Relaxed structures from a DFT study of La in place of Hf at the 180° domain wall on (100) in polar orthorhombic (Pca21) HfO2

They can include metastable forms and reference structures, such as a clean host or a free molecule. Learned potentials proposed many of the starting structures, and made any amorphous part.

The defect with the wall at one place (Hf63LaO128, charge -1), relaxed in r2SCAN+rVV10:
192
Lattice="5.0433 5.0175 0 -5.0433 5.0175 0 0.0001 -0.3324 41.897" pbc="T T T"
O -1.282 3.885 0.117
O 3.762 3.885 0.117
O -3.839 6.079 0.494
O 1.204 6.079 0.494
Hf -0.2 2.422 1.142
Hf -0.2 7.44 1.142
Hf -2.68 4.745 1.473
Hf 2.364 4.745 1.473
O -1.013 5.828 2.093
O 4.03 5.828 2.093
O 1.09 3.384 2.494
O 1.09 8.402 2.494
O -1.436 3.408 2.715
O -1.436 8.425 2.715
O -3.455 5.769 3.191
O 1.588 5.769 3.191
Hf -0.185 4.771 3.756
Hf -0.185 9.789 3.756
Hf 2.352 2.41 4.087
Hf 2.351 7.427 4.087
O -0.885 1.435 4.639
O -0.886 6.452 4.639
O 1.099 3.79 5.119
O 1.099 8.808 5.119
O -1.425 3.793 5.309
O 3.619 3.793 5.309
O -3.391 6.453 5.826
O 1.652 6.453 5.826
Hf -0.163 2.435 6.371
Hf -0.163 7.452 6.371
Hf -2.676 4.766 6.702
Hf 2.367 4.766 6.702
O -0.85 5.746 7.218
O 4.193 5.746 7.218
O 1.115 3.397 7.742
O 1.115 8.415 7.742
O -1.407 3.399 7.912
O -1.407 8.416 7.912
O -3.361 5.752 8.441
O 1.682 5.752 8.441
Hf -0.146 4.767 8.98
Hf -0.146 9.785 8.98
Hf 2.381 2.432 9.317
Hf 2.381 7.449 9.317
O -0.827 1.459 9.818
O -0.828 6.476 9.817
O 1.129 3.809 10.352
O 1.129 8.827 10.351
O -1.393 3.804 10.518
O 3.65 3.804 10.517
O -3.346 6.472 11.049
O 1.698 6.472 11.048
Hf -0.13 2.443 11.593
Hf -0.13 7.46 11.591
Hf -2.647 4.775 11.929
Hf 2.396 4.775 11.929
O -0.815 0.736 12.423
O -0.814 5.752 12.422
O 1.144 3.4 12.959
O 1.144 8.418 12.957
O -1.376 3.412 13.131
O -1.377 8.427 13.126
O -3.334 5.761 13.649
O 1.708 5.76 13.649
Hf -0.115 4.775 14.207
Hf -0.114 9.79 14.205
Hf 2.41 2.436 14.538
Hf 2.41 7.456 14.542
O -0.805 1.458 15.039
O -0.813 6.474 15.034
O -3.88 3.819 15.558
O 1.158 3.813 15.56
O 3.685 3.805 15.741
O -1.362 3.799 15.756
O -3.341 6.471 16.245
O 1.704 6.463 16.234
Hf -0.098 2.446 16.825
Hf -0.096 7.467 16.826
Hf 2.414 4.78 17.141
Hf -2.618 4.797 17.162
O -0.847 0.773 17.672
O -0.813 5.783 17.659
O 1.181 8.439 18.15
O 1.172 3.424 18.16
O -1.329 3.455 18.396
O -1.351 8.417 18.373
O -3.397 5.827 18.811
O 1.673 5.807 18.792
Hf 4.945 4.794 19.439
Hf -0.062 4.803 19.456
Hf -2.559 2.422 19.762
Hf 2.377 2.441 19.767
O -0.787 1.443 20.342
O -1.067 6.276 20.352
O -3.779 3.852 20.707
O 1.129 3.75 20.792
O 3.633 3.911 20.933
O -1.308 3.737 21.109
O 1.653 6.288 21.236
O 1.582 1.41 21.484
Hf -0.007 2.445 22.238
La -0.023 7.446 22.237
Hf -2.53 4.832 22.272
Hf 2.47 4.841 22.316
O -1.486 1.331 23.058
O -1.554 6.191 23.334
O 1.28 3.656 23.428
O -3.656 3.813 23.594
O -1.152 3.678 23.732
O 3.75 3.794 23.819
O 0.87 1.324 24.139
O 1.144 6.155 24.07
Hf -2.382 2.376 24.744
Hf 2.553 2.363 24.762
Hf 0.045 4.765 25.034
Hf -4.954 4.74 25.076
O -1.663 5.768 25.75
O 3.416 5.786 25.715
O 1.316 3.41 26.107
O 1.342 8.364 26.134
O -1.18 3.379 26.354
O -1.192 8.393 26.376
O 0.849 0.729 26.835
O 0.823 5.754 26.816
Hf -2.42 4.731 27.376
Hf 2.608 4.751 27.351
Hf 0.088 2.397 27.682
Hf 0.087 7.417 27.688
O -1.705 6.41 28.291
O 3.334 6.423 28.271
O 1.348 3.755 28.749
O -3.698 3.758 28.77
O -1.168 3.766 28.956
O 3.868 3.774 28.96
O 0.799 1.413 29.47
O 0.812 6.422 29.468
Hf -2.42 2.394 29.976
Hf 2.622 2.397 29.971
Hf -4.94 4.731 30.307
Hf 0.104 4.733 30.307
O -1.712 5.725 30.869
O 3.329 5.725 30.867
O 1.365 3.377 31.38
O 1.366 8.39 31.384
O -1.156 3.365 31.559
O -1.156 8.383 31.561
O 0.809 0.703 32.086
O 0.807 5.72 32.086
Hf -2.406 4.744 32.586
Hf 2.637 4.744 32.586
Hf 0.12 2.407 32.921
Hf 0.12 7.425 32.922
O -1.703 6.437 33.471
O 3.34 6.437 33.47
O -3.662 3.774 33.993
O 1.381 3.773 33.991
O -1.141 3.777 34.168
O 3.902 3.778 34.169
O 0.826 1.427 34.689
O 0.827 6.444 34.689
Hf -2.392 2.408 35.201
Hf 2.651 2.408 35.201
Hf -4.905 4.739 35.532
Hf 0.138 4.739 35.532
O -1.675 5.741 36.084
O 3.368 5.741 36.084
O -3.643 3.382 36.598
O 1.4 3.383 36.597
O -1.123 3.384 36.79
O -1.123 8.401 36.79
O 0.862 0.722 37.27
O 0.861 5.739 37.27
Hf -2.376 4.765 37.817
Hf 2.667 4.765 37.817
Hf 0.161 2.403 38.147
Hf 0.161 7.421 38.147
O -1.611 1.404 38.719
O -1.611 6.422 38.719
O -3.632 3.766 39.193
O 1.412 3.766 39.193
O -1.115 3.79 39.414
O 3.928 3.79 39.414
O 0.988 1.347 39.818
O 0.988 6.365 39.818
Hf -2.388 2.429 40.431
Hf 2.656 2.429 40.431
Hf -4.867 4.752 40.762
Hf 0.176 4.752 40.762
O -1.23 1.094 41.416
O -1.23 6.112 41.416
O 1.257 3.289 41.791
O 1.257 8.307 41.791

The defect with the wall at one place (Hf63LaO128, charge -1), relaxed in r2SCAN+rVV10:
192
Lattice="5.0433 5.0175 0 -5.0433 5.0175 0 0.0001 -0.3324 41.897" pbc="T T T"
O -1.277 3.874 0.117
O 3.766 3.874 0.117
O -3.836 6.062 0.506
O 1.207 6.062 0.506
Hf -0.213 2.392 1.143
Hf -0.213 7.409 1.143
Hf -2.692 4.706 1.481
Hf 2.351 4.706 1.481
O -1.023 5.79 2.09
O 4.02 5.79 2.09
O 1.076 3.337 2.499
O 1.076 8.355 2.499
O -1.455 3.363 2.715
O -1.455 8.38 2.715
O -3.473 5.714 3.198
O 1.57 5.714 3.198
Hf -0.205 4.717 3.76
Hf -0.205 9.734 3.76
Hf 2.328 2.357 4.091
Hf 2.328 7.374 4.091
O -0.913 1.374 4.638
O -0.913 6.392 4.638
O 1.067 3.724 5.125
O 1.067 8.742 5.125
O -1.453 3.728 5.311
O 3.59 3.728 5.311
O -3.418 6.384 5.827
O 1.625 6.384 5.827
Hf -0.199 2.356 6.375
Hf -0.199 7.373 6.375
Hf -2.715 4.689 6.706
Hf 2.328 4.689 6.706
O -0.885 5.663 7.217
O 4.158 5.663 7.217
O 1.075 3.31 7.745
O 1.075 8.328 7.745
O -1.451 3.311 7.912
O -1.451 8.328 7.911
O -3.407 5.66 8.443
O 1.637 5.66 8.443
Hf -0.191 4.669 8.983
Hf -0.191 9.686 8.983
Hf 2.333 2.338 9.321
Hf 2.333 7.355 9.32
O -0.878 1.357 9.814
O -0.878 6.375 9.813
O 1.073 3.703 10.358
O 1.074 8.72 10.357
O -1.446 3.698 10.516
O 3.597 3.699 10.515
O -3.395 6.363 11.05
O 1.649 6.363 11.05
Hf -0.19 2.322 11.594
Hf -0.19 7.339 11.592
Hf -2.708 4.657 11.932
Hf 2.333 4.657 11.931
O -0.867 5.622 12.415
O 4.173 5.625 12.418
O 1.079 3.272 12.964
O 1.079 8.288 12.962
O -1.446 3.278 13.122
O -1.446 8.295 13.116
O -3.395 5.623 13.655
O 1.647 5.62 13.658
Hf -0.186 4.633 14.207
Hf -0.184 9.646 14.204
Hf 2.34 2.307 14.539
Hf 2.34 7.32 14.544
O -0.865 1.321 15.023
O -0.871 6.346 15.012
O 1.079 3.669 15.573
O 1.081 8.687 15.568
O -1.44 3.65 15.732
O 3.601 3.667 15.726
O -3.395 6.326 16.252
O 1.662 6.327 16.26
Hf -0.18 2.279 16.811
Hf -0.182 7.3 16.817
Hf -2.699 4.632 17.155
Hf 2.337 4.625 17.155
O -0.836 5.561 17.587
O 4.155 5.598 17.641
O 1.088 3.238 18.176
O 1.091 8.257 18.169
O -1.443 8.239 18.32
O -1.431 3.252 18.355
O -3.404 5.613 18.841
O 1.643 5.596 18.886
Hf -0.171 4.574 19.425
Hf -0.173 9.603 19.423
Hf 2.32 2.287 19.758
Hf 2.407 7.283 19.77
O -0.727 1.34 20.229
O -0.98 6.209 20.159
O 1.145 8.681 20.744
O 1.052 3.642 20.841
O 3.546 3.716 20.882
O -1.435 3.603 21.075
O -3.345 6.323 21.535
O 1.938 6.254 21.47
Hf -0.173 2.216 22.097
La -0.154 7.121 22.17
Hf -2.783 4.596 22.387
Hf 2.4 4.562 22.404
O 4.218 5.465 22.911
O -1.123 5.359 23.156
O 1.091 3.261 23.444
O 1.186 8.363 23.607
O -1.36 2.948 23.759
O -1.49 8.31 23.846
O 1.373 5.708 24.038
O -3.618 5.756 24.113
Hf -0.196 4.441 24.719
Hf -0.131 9.613 24.767
Hf 2.335 2.219 25.083
Hf 2.274 7.222 25.066
O 3.647 5.832 25.719
O -1.339 5.835 25.756
O 1.247 3.661 26.117
O -3.804 3.677 26.153
O -1.265 3.378 26.355
O -1.248 8.415 26.405
O 1.266 1.187 26.739
O 1.28 6.216 26.737
Hf -2.343 4.859 27.349
Hf 2.693 4.858 27.358
Hf 0.14 2.54 27.693
Hf 0.139 7.558 27.699
O -1.513 1.435 28.33
O -1.525 6.453 28.345
O 1.421 3.876 28.736
O -3.619 3.88 28.751
O -1.097 3.861 28.96
O 3.943 3.86 28.983
O 0.919 1.499 29.446
O 0.93 6.507 29.446
Hf -2.339 2.481 29.972
Hf 2.703 2.478 29.977
Hf -4.867 4.843 30.307
Hf 0.173 4.844 30.306
O -1.627 5.823 30.895
O 3.415 5.826 30.893
O -3.612 3.459 31.37
O 1.429 3.465 31.365
O -1.088 3.453 31.559
O -1.089 8.472 31.567
O 0.887 0.791 32.079
O 0.882 5.807 32.079
Hf -2.345 4.81 32.592
Hf 2.697 4.813 32.59
Hf 0.175 2.48 32.92
Hf 0.174 7.498 32.922
O -1.638 1.483 33.478
O -1.638 6.499 33.479
O -3.61 3.833 33.989
O 1.433 3.832 33.987
O -1.092 3.837 34.169
O 3.95 3.837 34.172
O 0.877 1.48 34.687
O 0.879 6.497 34.687
Hf -2.343 2.457 35.204
Hf 2.7 2.457 35.204
Hf -4.86 4.793 35.533
Hf 0.183 4.793 35.533
O -1.635 5.784 36.088
O 3.408 5.784 36.088
O -3.607 3.422 36.596
O 1.437 3.423 36.595
O -1.083 3.424 36.788
O -1.084 8.442 36.789
O 0.901 0.759 37.271
O 0.9 5.776 37.271
Hf -2.344 4.792 37.819
Hf 2.699 4.792 37.819
Hf 0.189 2.431 38.149
Hf 0.189 7.448 38.149
O -1.584 1.433 38.714
O -1.584 6.45 38.715
O -3.604 3.784 39.194
O 1.439 3.784 39.194
O -1.092 3.811 39.413
O 3.951 3.811 39.413
O 1.008 1.357 39.82
O 1.008 6.374 39.82
Hf -2.366 2.441 40.429
Hf 2.677 2.441 40.429
Hf -4.846 4.756 40.766
Hf 0.197 4.756 40.766
O -1.222 1.086 41.405
O -1.222 6.104 41.405
O 1.261 3.273 41.793
O 1.261 8.291 41.793

The defect with the wall at one place (Hf63LaO128, charge -1), relaxed in r2SCAN+rVV10:
192
Lattice="5.0433 5.0175 0 -5.0433 5.0175 0 0.0001 -0.3324 41.897" pbc="T T T"
O -1.285 3.878 0.12
O 3.758 3.878 0.12
O -3.843 6.076 0.492
O 1.2 6.076 0.492
Hf -0.2 2.424 1.147
Hf -0.2 7.441 1.147
Hf -2.684 4.749 1.475
Hf 2.36 4.749 1.475
O -1.023 5.837 2.091
O 4.02 5.837 2.091
O 1.079 3.401 2.496
O 1.079 8.419 2.497
O -1.445 3.42 2.719
O -1.445 8.438 2.719
O -3.467 5.789 3.189
O 1.577 5.789 3.189
Hf -0.202 4.797 3.76
Hf 4.841 4.797 3.761
Hf 2.331 2.434 4.091
Hf 2.331 7.452 4.091
O -0.904 1.464 4.639
O -0.904 6.481 4.639
O 1.077 3.823 5.122
O 1.077 8.84 5.122
O -1.45 3.826 5.312
O 3.593 3.827 5.312
O -3.418 6.489 5.828
O 1.625 6.489 5.828
Hf -0.19 2.476 6.376
Hf -0.19 7.493 6.376
Hf -2.705 4.804 6.708
Hf 2.338 4.804 6.708
O -0.883 5.791 7.218
O 4.16 5.791 7.218
O 1.079 3.446 7.747
O 1.079 8.463 7.747
O -1.441 3.446 7.915
O -1.441 8.464 7.914
O -3.395 5.804 8.443
O 1.648 5.804 8.443
Hf -0.187 4.828 8.985
Hf 4.856 4.828 8.985
Hf 2.338 2.49 9.323
Hf 2.338 7.507 9.322
O -0.867 1.523 9.818
O -0.867 6.54 9.817
O -3.96 3.876 10.357
O 1.083 3.876 10.358
O -1.442 3.871 10.517
O 3.601 3.872 10.516
O -3.393 6.544 11.053
O 1.651 6.544 11.053
Hf -0.18 2.519 11.597
Hf -0.18 7.536 11.596
Hf -2.698 4.846 11.935
Hf 2.344 4.847 11.935
O -0.866 0.81 12.419
O -0.863 5.825 12.416
O 1.084 3.482 12.969
O 1.085 8.499 12.967
O -1.435 3.488 13.125
O 3.609 3.488 13.12
O -3.38 5.842 13.657
O 1.662 5.839 13.66
Hf -0.18 4.868 14.21
Hf 4.865 4.864 14.207
Hf 2.346 2.535 14.542
Hf 2.346 7.548 14.548
O -0.852 1.563 15.026
O -0.857 6.588 15.016
O -3.952 3.918 15.571
O 1.089 3.919 15.576
O -1.436 3.901 15.73
O 3.606 3.916 15.727
O 1.653 1.567 16.257
O 1.667 6.585 16.268
Hf -0.168 2.554 16.815
Hf -0.172 7.574 16.822
Hf -2.688 4.897 17.156
Hf 2.349 4.889 17.163
O -0.877 0.857 17.64
O -0.829 5.836 17.587
O 1.092 3.525 18.188
O 1.096 8.544 18.178
O -1.421 3.535 18.348
O 3.611 3.507 18.324
O -3.38 5.908 18.844
O 1.663 5.889 18.892
Hf -0.169 4.888 19.425
Hf 4.879 4.901 19.424
Hf -2.634 2.575 19.768
Hf 2.329 2.584 19.77
O -0.95 6.544 20.149
O -0.707 1.665 20.225
O -3.879 4.005 20.751
O 1.068 3.976 20.857
O 3.55 4.064 20.876
O -1.425 3.939 21.031
O 1.947 6.608 21.491
O 1.725 1.644 21.566
Hf -0.169 2.587 22.08
La -0.16 7.518 22.161
Hf -2.743 4.908 22.408
Hf 2.395 4.905 22.408
O -0.788 0.832 22.916
O -1.028 5.697 23.063
O 1.072 3.593 23.479
O -3.888 3.694 23.63
O -1.42 3.389 23.697
O 3.534 3.706 23.835
O 1.503 6.013 24.084
O -3.463 6.026 24.172
Hf -0.214 4.879 24.712
Hf -0.155 -0.011 24.758
Hf -2.758 2.589 25.061
Hf 2.325 2.608 25.081
O -0.944 6.606 25.634
O -0.993 1.582 25.68
O 1.076 3.952 26.123
O -3.979 3.963 26.16
O -1.454 3.988 26.339
O 3.604 3.97 26.413
O 1.49 6.539 26.75
O 1.466 1.53 26.765
Hf -0.183 2.628 27.35
Hf -0.172 7.625 27.352
Hf -2.745 4.946 27.686
Hf 2.32 4.948 27.687
O -1.327 1.301 28.376
O -1.341 6.314 28.362
O 1.226 3.492 28.729
O 1.229 8.502 28.741
O -1.273 3.766 28.958
O 3.771 3.757 28.987
O -3.752 5.946 29.348
O 1.292 5.954 29.347
Hf -2.355 2.304 29.967
Hf -2.358 7.317 29.969
Hf 0.128 4.625 30.294
Hf 0.125 9.638 30.301
O -1.52 5.727 30.946
O 3.52 5.729 30.951
O 1.41 3.285 31.338
O 1.411 8.3 31.345
O -1.109 3.303 31.567
O -1.111 8.32 31.579
O -4.122 5.67 32.043
O 0.917 5.668 32.041
Hf -2.35 4.682 32.583
Hf 2.691 4.684 32.585
Hf 0.162 2.314 32.911
Hf 0.163 7.331 32.914
O -1.635 6.351 33.502
O 3.408 6.353 33.501
O -3.627 3.7 33.966
O 1.415 3.698 33.964
O -1.103 3.707 34.17
O 3.94 3.706 34.174
O 0.881 1.35 34.672
O 0.884 6.366 34.672
Hf -2.358 2.355 35.204
Hf -2.36 7.372 35.203
Hf -4.879 4.684 35.528
Hf 0.164 4.683 35.527
O -1.635 5.695 36.092
O 3.408 5.695 36.093
O -3.622 3.338 36.586
O 1.422 3.338 36.585
O -1.104 3.338 36.791
O -1.104 8.356 36.793
O 0.888 0.685 37.263
O 0.887 5.702 37.263
Hf -2.356 4.727 37.819
Hf 2.687 4.727 37.819
Hf 0.176 2.36 38.146
Hf 0.176 7.378 38.146
O -1.597 1.368 38.724
O -1.597 6.386 38.724
O -3.625 3.736 39.185
O 1.418 3.735 39.185
O -1.105 3.758 39.414
O 3.938 3.758 39.415
O 1 1.318 39.815
O 1.001 6.336 39.815
Hf -2.385 2.41 40.434
Hf 2.658 2.41 40.434
Hf -4.869 4.736 40.761
Hf 0.174 4.736 40.761
O -1.224 1.084 41.418
O -1.223 6.102 41.417
O 1.258 3.281 41.788
O 1.258 8.299 41.789
